Relaxed structures: amorphous Y0.9Zr0.1O0.94N0.4 on 4H-SiC

The learned potential PET-MAD made the insulator by melting and quenching. DFT then relaxed each cell, the stacks only partly.

A periodic stack with two interfaces, and hydrogen caps where the channel is cut (C120H24N20O44Si120Y36Zr4), relaxed in r2SCAN:
368
Lattice="9.2284 5.328 0 -9.2284 5.328 0 0 0 46.9585" pbc="T T T"
Si -4.617 7.888 0.01
Si -3.118 5.309 0.401
Si 0.059 5.329 0.442
C 6.155 7.08 0.441
C -4.656 4.411 0.55
C 4.608 4.393 0.522
C 0.031 1.776 0.586
C -1.528 4.418 0.561
C 3.087 7.117 0.59
C -1.577 9.684 0.556
C 1.573 4.435 0.664
C -6.15 7.071 0.671
C -3.07 7.075 0.715
C 0.008 7.096 0.684
C 1.509 9.728 0.665
Si 4.619 4.438 2.448
Si 6.153 7.081 2.398
Si 0.004 1.766 2.463
Si 3.065 1.769 2.512
Si -4.632 4.432 2.519
Si 3.092 7.11 2.467
Si -1.552 9.755 2.454
Si 1.533 9.765 2.506
Si -1.537 4.427 2.583
Si 1.556 4.436 2.558
Si -3.081 7.114 2.581
Si 0.01 7.119 2.568
C -1.538 0.888 3.142
C 1.538 0.888 3.142
C -6.152 3.552 3.142
C -3.076 3.552 3.142
C 0 3.552 3.142
C 3.076 3.552 3.142
C 6.152 3.552 3.142
C -4.614 6.216 3.142
C -1.538 6.216 3.142
C 1.538 6.216 3.142
C 4.614 6.216 3.142
C 0 8.88 3.142
Si -1.538 0.888 5.036
Si 1.538 0.888 5.036
Si -6.152 3.552 5.036
Si -3.076 3.552 5.036
Si 0 3.552 5.036
Si 3.076 3.552 5.036
Si 6.152 3.552 5.036
Si -4.614 6.216 5.036
Si -1.538 6.216 5.036
Si 1.538 6.216 5.036
Si 4.614 6.216 5.036
Si 0 8.88 5.036
C -3.076 1.776 5.666
C 0 1.776 5.666
C 3.076 1.776 5.666
C -7.69 4.44 5.666
C -4.614 4.44 5.666
C -1.538 4.44 5.666
C 1.538 4.44 5.666
C 4.614 4.44 5.666
C 7.69 4.44 5.666
C -3.076 7.104 5.666
C 0 7.104 5.666
C 3.076 7.104 5.666
Si -3.076 1.776 7.554
Si 0 1.776 7.554
Si 3.076 1.776 7.554
Si -7.69 4.44 7.554
Si -4.614 4.44 7.554
Si -1.538 4.44 7.554
Si 1.538 4.44 7.554
Si 4.614 4.44 7.554
Si 7.69 4.44 7.554
Si -3.076 7.104 7.554
Si 0 7.104 7.554
Si 3.076 7.104 7.554
C 0 0 8.178
C -4.614 2.664 8.178
C -1.538 2.664 8.178
C 1.538 2.664 8.178
C 4.614 2.664 8.178
C -6.152 5.328 8.178
C -3.076 5.328 8.178
C 0 5.328 8.178
C 3.076 5.328 8.178
C 6.152 5.328 8.178
C -1.538 7.992 8.178
C 1.538 7.992 8.178
Si 0 0 10.071
Si -4.614 2.664 10.071
Si -1.538 2.664 10.071
Si 1.538 2.664 10.071
Si 4.614 2.664 10.071
Si -6.152 5.328 10.071
Si -3.076 5.328 10.071
Si 0 5.328 10.071
Si 3.076 5.328 10.071
Si 6.152 5.328 10.071
Si -1.538 7.992 10.071
Si 1.538 7.992 10.071
C -3.076 1.776 10.702
C 0 1.776 10.702
C 3.076 1.776 10.702
C -7.69 4.44 10.702
C -4.614 4.44 10.702
C -1.538 4.44 10.702
C 1.538 4.44 10.702
C 4.614 4.44 10.702
C 7.69 4.44 10.702
C -3.076 7.104 10.702
C 0 7.104 10.702
C 3.076 7.104 10.702
H -3.076 1.776 11.772
H 0 1.776 11.772
H 3.076 1.776 11.772
H -7.69 4.44 11.772
H -4.614 4.44 11.772
H -1.538 4.44 11.772
H 1.538 4.44 11.772
H 4.614 4.44 11.772
H 7.69 4.44 11.772
H -3.076 7.104 11.772
H 0 7.104 11.772
H 3.076 7.104 11.772
H -3.076 1.776 15.632
H 0 1.776 15.632
H 3.076 1.776 15.632
H -7.69 4.44 15.632
H -4.614 4.44 15.632
H -1.538 4.44 15.632
H 1.538 4.44 15.632
H 4.614 4.44 15.632
H 7.69 4.44 15.632
H -3.076 7.104 15.632
H 0 7.104 15.632
H 3.076 7.104 15.632
C -3.076 1.776 16.702
C 0 1.776 16.702
C 3.076 1.776 16.702
C -7.69 4.44 16.702
C -4.614 4.44 16.702
C -1.538 4.44 16.702
C 1.538 4.44 16.702
C 4.614 4.44 16.702
C 7.69 4.44 16.702
C -3.076 7.104 16.702
C 0 7.104 16.702
C 3.076 7.104 16.702
Si 0 0 17.333
Si -4.614 2.664 17.333
Si -1.538 2.664 17.333
Si 1.538 2.664 17.333
Si 4.614 2.664 17.333
Si -6.152 5.328 17.333
Si -3.076 5.328 17.333
Si 0 5.328 17.333
Si 3.076 5.328 17.333
Si 6.152 5.328 17.333
Si -1.538 7.992 17.333
Si 1.538 7.992 17.333
C 0 0 19.227
C -4.614 2.664 19.227
C -1.538 2.664 19.227
C 1.538 2.664 19.227
C 4.614 2.664 19.227
C -6.152 5.328 19.227
C -3.076 5.328 19.227
C 0 5.328 19.227
C 3.076 5.328 19.227
C 6.152 5.328 19.227
C -1.538 7.992 19.227
C 1.538 7.992 19.227
Si -3.076 1.776 19.85
Si 0 1.776 19.85
Si 3.076 1.776 19.85
Si -7.69 4.44 19.85
Si -4.614 4.44 19.85
Si -1.538 4.44 19.85
Si 1.538 4.44 19.85
Si 4.614 4.44 19.85
Si 7.69 4.44 19.85
Si -3.076 7.104 19.85
Si 0 7.104 19.85
Si 3.076 7.104 19.85
C -3.076 1.776 21.738
C 0 1.776 21.738
C 3.076 1.776 21.738
C -7.69 4.44 21.738
C -4.614 4.44 21.738
C -1.538 4.44 21.738
C 1.538 4.44 21.738
C 4.614 4.44 21.738
C 7.69 4.44 21.738
C -3.076 7.104 21.738
C 0 7.104 21.738
C 3.076 7.104 21.738
Si -1.538 0.888 22.369
Si 1.538 0.888 22.369
Si -6.152 3.552 22.369
Si -3.076 3.552 22.369
Si 0 3.552 22.369
Si 3.076 3.552 22.369
Si 6.152 3.552 22.369
Si -4.614 6.216 22.369
Si -1.538 6.216 22.369
Si 1.538 6.216 22.369
Si 4.614 6.216 22.369
Si 0 8.88 22.369
C -1.538 0.888 24.262
C 1.538 0.888 24.262
C -6.152 3.552 24.262
C -3.076 3.552 24.262
C 0 3.552 24.262
C 3.076 3.552 24.262
C 6.152 3.552 24.262
C -4.614 6.216 24.262
C -1.538 6.216 24.262
C 1.538 6.216 24.262
C 4.614 6.216 24.262
C 0 8.88 24.262
Si 4.613 4.461 24.839
Si -3.074 1.784 24.899
Si -0.007 1.766 24.871
Si 3.061 1.778 24.85
Si -7.687 4.437 24.935
Si -4.617 4.436 24.94
Si -1.542 4.443 24.909
Si 1.515 4.448 24.888
Si 7.688 4.442 24.927
Si -3.05 7.093 24.862
Si 0.014 7.122 24.926
Si 3.086 7.092 24.929
C -0.016 1.732 26.72
C 1.458 4.448 26.749
C 4.612 4.467 26.732
C -3.065 1.82 26.763
C 3.067 1.83 26.793
C 7.647 4.449 26.826
C -7.681 4.461 26.831
C -1.543 4.475 26.788
C 3.134 7.052 26.828
C 0.038 7.162 26.818
C -4.63 4.475 26.866
C -3.024 7.093 26.861
Si -4.562 8.021 26.89
Si 1.42 2.685 27.349
Si -1.505 2.673 27.351
Si -0.031 5.401 27.443
Si -0.034 10.635 27.442
Si -4.577 2.681 27.457
Si 3.006 5.219 27.459
Si -3.06 5.305 27.527
Si -6.181 5.386 27.536
Si 6.107 5.407 27.486
Si -1.475 8.031 27.505
Si 1.654 8 27.5
O -1.345 2.704 28.945
O 1.322 2.572 28.983
O -4.457 2.803 29.145
N 2.911 4.766 29.094
O 9.052 5.238 29.074
O -0.07 5.569 29.073
N 5.824 5.554 29.13
O -2.985 5.322 29.178
N -6.225 5.737 29.221
O -1.407 8.017 29.183
N 1.976 7.994 29.164
Y 3.558 2.647 29.558
Y 3.99 6.219 30.224
Y -2.574 3.392 30.426
Y 7.17 4.535 30.43
Y -5.849 4.073 30.457
Y 0.932 4.297 30.468
Zr 0.503 7.699 30.517
Y 0.962 0.914 30.64
O 5.264 3.14 30.776
Y -2.83 6.734 31.162
O 2.444 2.77 31.403
O 1.437 6.18 31.487
N 1.405 9.32 31.513
O -0.764 3.505 31.656
O -3.913 4.722 31.729
O 8.295 5.853 31.719
N -1.173 8.037 32.126
N 4.371 5.927 32.487
Y 4.075 3.638 32.728
Zr 0.122 9.624 33.155
Y -0.822 2.104 33.342
O 1.023 0.777 33.43
N -3.756 7.297 33.367
Y 2.388 6.408 33.484
Y -3.768 5.071 33.968
Zr -2.048 7.942 34.183
O -2.694 3.049 34.288
O 2.644 4.383 34.313
N 7.431 4.773 34.378
N 0.587 8.109 34.709
Y 5.565 6.34 34.817
O -5.624 5.163 34.997
O 0.188 2.767 35.123
O -1.831 5.927 35.08
Y 2.158 1.662 35.206
O 3.445 7.123 35.306
Y 2.343 8.975 35.908
Y -1.364 3.723 36.146
O -2.178 1.589 36.497
Y 2.649 4.85 36.476
Zr -0.192 7.024 36.457
Y 8.278 5.092 36.65
O -1.869 8.237 36.614
O 4.915 5.191 36.733
O -7.976 5.66 36.713
N 3.236 2.773 36.904
N 0.247 5.15 37.041
Y 5.319 3.285 37.631
O 1.239 8.042 37.554
Y 5.883 6.743 38.361
Y 2.271 1.669 38.67
O 7.195 5.093 38.728
O -2.234 3.344 38.788
Y -0.303 4.694 39.209
O 3.871 6.371 39.219
O 4.368 2.902 39.587
O 1.341 3.281 39.608
Y 2.353 7.889 39.598
O -8.102 5.449 39.889
N 1.137 6.125 40.105
O -5.298 4.114 40.379
Y 2.884 4.743 40.44
N -2.039 5.925 40.541
Y 8.134 5.494 40.822
Y -3.15 3.96 40.85
Y -3.591 7.424 41.177
Y -0.229 7.036 41.53
O -2.445 1.827 41.587
Y -6.949 5.097 41.679
O -1.827 8.826 41.834
O 1.751 8.286 41.928
O 0.204 0.249 42.53
O 3.341 5.157 42.506
N -5.353 6.74 42.531
O -2.853 4.579 43.208
O 0.326 5.96 43.292
Y 2.412 6.942 43.747
Y -3.051 1.958 43.903
Y 3.656 3.687 44.115
Y -1.301 9.332 44.111
Y 0.509 1.623 44.206
Y -4.624 5.579 44.232
Y -1.175 5.085 44.425
N 6.138 5.149 44.941
N -4.758 2.813 44.974
N -1.329 2.869 45.087
N 1.888 2.925 45.245
O -6.385 5.351 45.344
O 3.004 5.446 45.311
O -1.565 7.417 45.343
O 1.331 7.882 45.334
N -0.061 10.584 45.286
O -4.423 7.545 45.376
Si 6.148 5.255 46.666
Si 4.577 7.978 46.672
Si -1.481 2.601 46.775
Si 1.62 2.678 46.88
Si -6.27 5.326 46.94
Si 3.083 5.362 46.921
Si -1.544 7.867 46.94
Si 1.536 7.989 46.915
Si -0.019 10.608 46.93

A periodic stack with two interfaces, and hydrogen caps where the channel is cut (C120H24N20O44Si120Y36Zr4), relaxed in r2SCAN:
368
Lattice="9.2284 5.328 0 -9.2284 5.328 0 0 0 45.1666" pbc="T T T"
Si -1.455 2.683 -0.003
Si 4.579 2.653 -0.004
Si 9.2 5.343 0.035
Si 6.082 5.361 0.022
C -3.045 1.809 0.609
C -4.609 4.42 0.582
C 1.537 4.396 0.645
C 7.643 4.435 0.582
C -7.683 4.46 0.598
C -1.476 4.471 0.562
Si 3.081 5.28 0.561
C -6.139 7.073 0.623
C -3.085 7.078 0.562
C 0.005 7.138 0.56
C 3.097 7.096 0.616
C 0.024 1.775 0.656
C 4.627 4.407 0.722
Si -3.062 1.788 2.5
Si 0.008 1.774 2.51
Si -7.692 4.446 2.487
Si -4.61 4.44 2.484
Si 7.684 4.436 2.483
Si -1.525 4.455 2.47
Si -6.153 7.087 2.493
Si -3.075 7.091 2.471
Si -0.01 7.114 2.46
Si 1.521 4.42 2.553
Si 4.628 4.422 2.596
Si 3.078 7.118 2.554
C -1.538 0.888 3.142
C 1.538 0.888 3.142
C -6.152 3.552 3.142
C -3.076 3.552 3.142
C 0 3.552 3.142
C 3.076 3.552 3.142
C 6.152 3.552 3.142
C -4.614 6.216 3.142
C -1.538 6.216 3.142
C 1.538 6.216 3.142
C 4.614 6.216 3.142
C 0 8.88 3.142
Si -1.538 0.888 5.036
Si 1.538 0.888 5.036
Si -6.152 3.552 5.036
Si -3.076 3.552 5.036
Si 0 3.552 5.036
Si 3.076 3.552 5.036
Si 6.152 3.552 5.036
Si -4.614 6.216 5.036
Si -1.538 6.216 5.036
Si 1.538 6.216 5.036
Si 4.614 6.216 5.036
Si 0 8.88 5.036
C -3.076 1.776 5.666
C 0 1.776 5.666
C 3.076 1.776 5.666
C -7.69 4.44 5.666
C -4.614 4.44 5.666
C -1.538 4.44 5.666
C 1.538 4.44 5.666
C 4.614 4.44 5.666
C 7.69 4.44 5.666
C -3.076 7.104 5.666
C 0 7.104 5.666
C 3.076 7.104 5.666
Si -3.076 1.776 7.554
Si 0 1.776 7.554
Si 3.076 1.776 7.554
Si -7.69 4.44 7.554
Si -4.614 4.44 7.554
Si -1.538 4.44 7.554
Si 1.538 4.44 7.554
Si 4.614 4.44 7.554
Si 7.69 4.44 7.554
Si -3.076 7.104 7.554
Si 0 7.104 7.554
Si 3.076 7.104 7.554
C 0 0 8.178
C -4.614 2.664 8.178
C -1.538 2.664 8.178
C 1.538 2.664 8.178
C 4.614 2.664 8.178
C -6.152 5.328 8.178
C -3.076 5.328 8.178
C 0 5.328 8.178
C 3.076 5.328 8.178
C 6.152 5.328 8.178
C -1.538 7.992 8.178
C 1.538 7.992 8.178
Si 0 0 10.071
Si -4.614 2.664 10.071
Si -1.538 2.664 10.071
Si 1.538 2.664 10.071
Si 4.614 2.664 10.071
Si -6.152 5.328 10.071
Si -3.076 5.328 10.071
Si 0 5.328 10.071
Si 3.076 5.328 10.071
Si 6.152 5.328 10.071
Si -1.538 7.992 10.071
Si 1.538 7.992 10.071
C -3.076 1.776 10.702
C 0 1.776 10.702
C 3.076 1.776 10.702
C -7.69 4.44 10.702
C -4.614 4.44 10.702
C -1.538 4.44 10.702
C 1.538 4.44 10.702
C 4.614 4.44 10.702
C 7.69 4.44 10.702
C -3.076 7.104 10.702
C 0 7.104 10.702
C 3.076 7.104 10.702
H -3.076 1.776 11.772
H 0 1.776 11.772
H 3.076 1.776 11.772
H -7.69 4.44 11.772
H -4.614 4.44 11.772
H -1.538 4.44 11.772
H 1.538 4.44 11.772
H 4.614 4.44 11.772
H 7.69 4.44 11.772
H -3.076 7.104 11.772
H 0 7.104 11.772
H 3.076 7.104 11.772
H -3.076 1.776 15.632
H 0 1.776 15.632
H 3.076 1.776 15.632
H -7.69 4.44 15.632
H -4.614 4.44 15.632
H -1.538 4.44 15.632
H 1.538 4.44 15.632
H 4.614 4.44 15.632
H 7.69 4.44 15.632
H -3.076 7.104 15.632
H 0 7.104 15.632
H 3.076 7.104 15.632
C -3.076 1.776 16.702
C 0 1.776 16.702
C 3.076 1.776 16.702
C -7.69 4.44 16.702
C -4.614 4.44 16.702
C -1.538 4.44 16.702
C 1.538 4.44 16.702
C 4.614 4.44 16.702
C 7.69 4.44 16.702
C -3.076 7.104 16.702
C 0 7.104 16.702
C 3.076 7.104 16.702
Si 0 0 17.333
Si -4.614 2.664 17.333
Si -1.538 2.664 17.333
Si 1.538 2.664 17.333
Si 4.614 2.664 17.333
Si -6.152 5.328 17.333
Si -3.076 5.328 17.333
Si 0 5.328 17.333
Si 3.076 5.328 17.333
Si 6.152 5.328 17.333
Si -1.538 7.992 17.333
Si 1.538 7.992 17.333
C 0 0 19.227
C -4.614 2.664 19.227
C -1.538 2.664 19.227
C 1.538 2.664 19.227
C 4.614 2.664 19.227
C -6.152 5.328 19.227
C -3.076 5.328 19.227
C 0 5.328 19.227
C 3.076 5.328 19.227
C 6.152 5.328 19.227
C -1.538 7.992 19.227
C 1.538 7.992 19.227
Si -3.076 1.776 19.85
Si 0 1.776 19.85
Si 3.076 1.776 19.85
Si -7.69 4.44 19.85
Si -4.614 4.44 19.85
Si -1.538 4.44 19.85
Si 1.538 4.44 19.85
Si 4.614 4.44 19.85
Si 7.69 4.44 19.85
Si -3.076 7.104 19.85
Si 0 7.104 19.85
Si 3.076 7.104 19.85
C -3.076 1.776 21.738
C 0 1.776 21.738
C 3.076 1.776 21.738
C -7.69 4.44 21.738
C -4.614 4.44 21.738
C -1.538 4.44 21.738
C 1.538 4.44 21.738
C 4.614 4.44 21.738
C 7.69 4.44 21.738
C -3.076 7.104 21.738
C 0 7.104 21.738
C 3.076 7.104 21.738
Si -1.538 0.888 22.369
Si 1.538 0.888 22.369
Si -6.152 3.552 22.369
Si -3.076 3.552 22.369
Si 0 3.552 22.369
Si 3.076 3.552 22.369
Si 6.152 3.552 22.369
Si -4.614 6.216 22.369
Si -1.538 6.216 22.369
Si 1.538 6.216 22.369
Si 4.614 6.216 22.369
Si 0 8.88 22.369
C -1.538 0.888 24.262
C 1.538 0.888 24.262
C -6.152 3.552 24.262
C -3.076 3.552 24.262
C 0 3.552 24.262
C 3.076 3.552 24.262
C 6.152 3.552 24.262
C -4.614 6.216 24.262
C -1.538 6.216 24.262
C 1.538 6.216 24.262
C 4.614 6.216 24.262
C 0 8.88 24.262
Si -1.547 4.43 24.82
Si -3.075 1.776 24.901
Si -0.002 1.758 24.905
Si -4.607 4.442 24.915
Si 1.548 4.43 24.851
Si 4.61 4.445 24.875
Si 7.689 4.441 24.919
Si -6.158 7.098 24.904
Si -3.097 7.115 24.917
Si -0.017 7.114 24.871
Si 3.083 7.113 24.908
Si -7.676 4.446 24.964
C -1.535 4.42 26.688
C 4.579 4.475 26.729
C -3.078 1.787 26.787
C -0.014 1.75 26.779
C 3.044 1.796 26.775
C -4.562 4.443 26.797
C 1.548 4.431 26.786
C 7.681 4.449 26.805
C -3.144 7.131 26.809
C 3.067 7.123 26.806
C -7.662 4.443 26.929
C -0.066 7.112 26.852
Si -0.012 5.302 26.988
Si 1.494 2.625 27.425
Si -1.52 2.661 27.382
Si 4.52 2.746 27.411
Si -3.004 5.339 27.419
Si 6.12 5.327 27.362
Si 3.081 5.358 27.415
Si -4.598 2.682 27.454
Si -6.026 5.39 27.516
Si 1.52 7.954 27.455
Si -1.685 8.052 27.545
Si 9.198 5.329 27.564
O 1.397 2.683 29.043
O -1.44 2.856 28.981
O 4.342 2.88 29.048
O 5.971 5.223 28.971
O 3.048 5.358 29.045
O -4.555 2.634 29.097
N -2.656 5.368 29.095
O 1.359 7.776 29.098
N -5.698 5.499 29.207
N 9.154 5.327 29.284
N -1.846 8.089 29.255
Zr -4.026 6.569 29.973
Y -0.398 6.559 30.037
Y -7.373 4.369 30.057
Zr 7.308 4.549 30.422
Y -2.92 3.557 30.495
Y 4.571 6.209 30.494
Y -0.201 1.941 30.579
Y 2.403 3.865 30.566
O 6.779 6.631 30.811
O 0.465 4.735 30.918
N -3.715 5.785 31.89
O 1.921 2.076 31.958
O -4.298 2.577 32.043
N 5.854 4.221 31.976
O 8.658 5.417 32.039
O -0.59 7.441 32.029
O -6.929 4.019 32.133
N 2.851 5.743 32.23
N -1.368 3.152 32.529
Y -5.903 5.862 32.997
Y 0.641 5.58 33.098
Y 6.671 6.388 33.06
Y -2.652 7.641 33.054
Zr 3.381 7.487 33.316
Y 0.4 9.266 33.318
Y -2.992 4.312 33.591
Y 0.499 2.271 33.759
Y 3.787 4.304 33.934
O -4.703 7.474 34.01
O 1.401 7.475 34.337
O -5.165 4.196 34.362
N 4.702 6.399 34.423
N 1.398 4.093 34.707
N -8.002 5.572 34.752
O -1.314 9.09 34.811
N -1.917 5.878 34.857
O -1.373 1.947 35.148
O 4.298 3.961 36.114
Y -6.537 4.301 36.109
Y -4.032 7.112 36.082
Y -0.536 7.349 36.069
Y 8.69 5.53 36.18
Y -0.881 3.957 36.258
Y 4.761 6.29 36.674
Y 2.256 4.03 37.067
N -5.453 5.896 37.309
O 0.727 8.697 37.334
O 0.267 5.659 37.428
O 0.495 2.754 37.507
O 3.664 8.191 37.539
N -2.43 7.654 37.786
O -2.342 3.997 37.922
O 3.257 5.654 38.124
O 6.301 6.199 38.137
O -0.129 0.35 38.346
Y 1.842 7.125 38.73
O 3.306 2.963 38.845
Y -4.529 4.395 38.778
Y 1.911 1.228 38.853
Y -1.452 5.681 39.098
Zr -3.998 7.859 39.122
Y -1.248 2.152 39.237
Y -0.916 9.204 39.218
O -0.12 7.178 39.874
Y 4.96 6.114 39.976
O -3.508 6.184 40.134
O -6.421 5.108 40.3
O 0.753 2.071 40.535
O -4.384 3.034 40.457
O 6.076 3.737 40.484
O -1.373 4.101 40.643
N 6.884 6.551 40.947
N 2.726 6.626 40.992
O -0.006 9.558 41.152
Y -6.021 3.534 41.872
Y -2.852 3.087 42.057
Y 0.286 3.665 42.141
Y -7.839 6.012 42.146
Y 0.156 7.421 42.117
Y 7.355 4.863 42.309
Y -3.453 6.991 42.37
Y 2.887 5.956 42.991
N -1.683 7.97 43.284
N 1.585 2.518 43.396
O -3.092 5.159 43.444
O -6.1 5.275 43.418
N 0.543 5.474 43.359
N 1.824 7.997 43.418
O -1.328 2.751 43.529
O 4.604 7.914 43.457
O 4.512 2.794 43.551
O 5.709 5.411 43.61
O 9.094 5.383 43.582
Si 0.104 5.384 45.019
Si -1.57 7.984 45.014
Si 1.573 2.597 45.066
Si -4.576 2.661 45.119
Si -6.136 5.322 45.076
Si -3.053 5.279 45.103
Si 1.546 8.036 45.084
